Relaxed structures from a DFT study of Sn on Ru's site in RuAl (Pm-3m)

They can include metastable forms and reference structures, such as a clean host or a free molecule. Learned potentials proposed many of the starting structures, and made any amorphous part.

A periodic cell (Al64Ru63Sn), relaxed in PBEsol:
128
Lattice="11.9032 0 0 0 11.9032 0 0 0 11.9032" pbc="T T T"
Sn 0 0 -0.001
Ru 2.9 0 -0.001
Ru 5.952 0 -0.001
Ru 9.004 0 -0.001
Ru 0 2.899 -0.001
Ru 2.982 2.982 -0.001
Ru 5.952 2.975 -0.001
Ru 8.922 2.982 -0.001
Ru 0.001 5.951 -0.001
Ru 2.976 5.952 -0.001
Ru 5.952 5.952 -0.001
Ru 8.928 5.952 -0.001
Ru 2.982 8.921 -0.001
Ru 5.952 8.928 -0.001
Ru 8.922 8.921 -0.001
Ru 0 9.004 -0.001
Al 4.465 1.483 1.482
Al 7.439 1.483 1.482
Al 1.483 4.465 1.482
Al 4.469 4.468 1.482
Al 7.435 4.468 1.482
Al 10.421 4.465 1.482
Al 1.483 7.438 1.482
Al 4.469 7.435 1.482
Al 7.435 7.435 1.482
Al 10.421 7.438 1.482
Al 4.465 10.42 1.482
Al 7.439 10.42 1.482
Al 1.598 1.597 1.596
Al 10.307 1.597 1.596
Al 1.598 10.306 1.596
Al 10.307 10.306 1.596
Ru 0.001 0 2.898
Ru 2.982 0 2.981
Ru 5.952 0 2.975
Ru 8.922 0 2.981
Ru 0.001 2.982 2.981
Ru 3.014 3.014 3.013
Ru 5.952 2.976 2.975
Ru 8.89 3.014 3.013
Ru 0.001 5.951 2.974
Ru 2.976 5.952 2.975
Ru 5.952 5.952 2.973
Ru 8.928 5.952 2.975
Ru 0.001 8.921 2.981
Ru 3.014 8.89 3.013
Ru 5.952 8.927 2.975
Ru 8.89 8.89 3.013
Al 1.483 1.483 4.464
Al 4.469 1.482 4.467
Al 7.435 1.483 4.467
Al 10.421 1.483 4.464
Al 1.483 4.468 4.467
Al 4.476 4.476 4.475
Al 7.428 4.476 4.475
Al 10.421 4.468 4.467
Al 1.483 7.435 4.467
Al 4.476 7.427 4.475
Al 7.428 7.427 4.475
Al 10.421 7.435 4.467
Al 1.483 10.42 4.464
Al 4.469 10.421 4.467
Al 7.435 10.421 4.467
Al 10.421 10.42 4.464
Ru 0.001 0 5.951
Ru 2.976 0 5.951
Ru 5.952 0 5.951
Ru 8.928 0 5.951
Ru 0.001 2.975 5.951
Ru 2.977 2.976 5.951
Ru 5.952 2.974 5.951
Ru 8.928 2.976 5.951
Ru 0.001 5.951 5.951
Ru 2.974 5.952 5.951
Ru 5.952 5.952 5.951
Ru 8.93 5.952 5.951
Ru 0.001 8.928 5.951
Ru 2.976 8.927 5.951
Ru 5.952 8.929 5.951
Ru 8.928 8.927 5.951
Al 1.483 1.483 7.437
Al 4.469 1.483 7.434
Al 7.435 1.483 7.434
Al 10.421 1.483 7.437
Al 1.483 4.468 7.434
Al 4.476 4.476 7.426
Al 7.428 4.476 7.426
Al 10.421 4.468 7.434
Al 1.483 7.435 7.434
Al 4.476 7.427 7.426
Al 7.428 7.427 7.426
Al 10.421 7.435 7.434
Al 1.483 10.42 7.438
Al 4.469 10.421 7.434
Al 7.435 10.42 7.434
Al 10.421 10.42 7.437
Ru 2.982 0 8.921
Ru 5.952 0 8.927
Ru 8.922 0 8.92
Ru 0 2.982 8.921
Ru 3.014 3.014 8.889
Ru 5.952 2.976 8.926
Ru 8.89 3.014 8.889
Ru 0.001 5.951 8.927
Ru 2.977 5.952 8.927
Ru 5.952 5.952 8.929
Ru 8.928 5.952 8.926
Ru 0 8.921 8.921
Ru 3.014 8.889 8.889
Ru 5.952 8.927 8.926
Ru 8.89 8.889 8.889
Ru 0 0 9.003
Al 1.598 1.597 10.305
Al 10.307 1.597 10.305
Al 1.598 10.306 10.305
Al 10.307 10.306 10.305
Al 4.465 1.483 10.419
Al 7.439 1.483 10.419
Al 1.483 4.465 10.42
Al 4.469 4.468 10.42
Al 7.435 4.468 10.42
Al 10.421 4.465 10.42
Al 1.483 7.438 10.42
Al 4.469 7.435 10.42
Al 7.435 7.435 10.42
Al 10.421 7.438 10.42
Al 4.465 10.42 10.419
Al 7.439 10.42 10.419
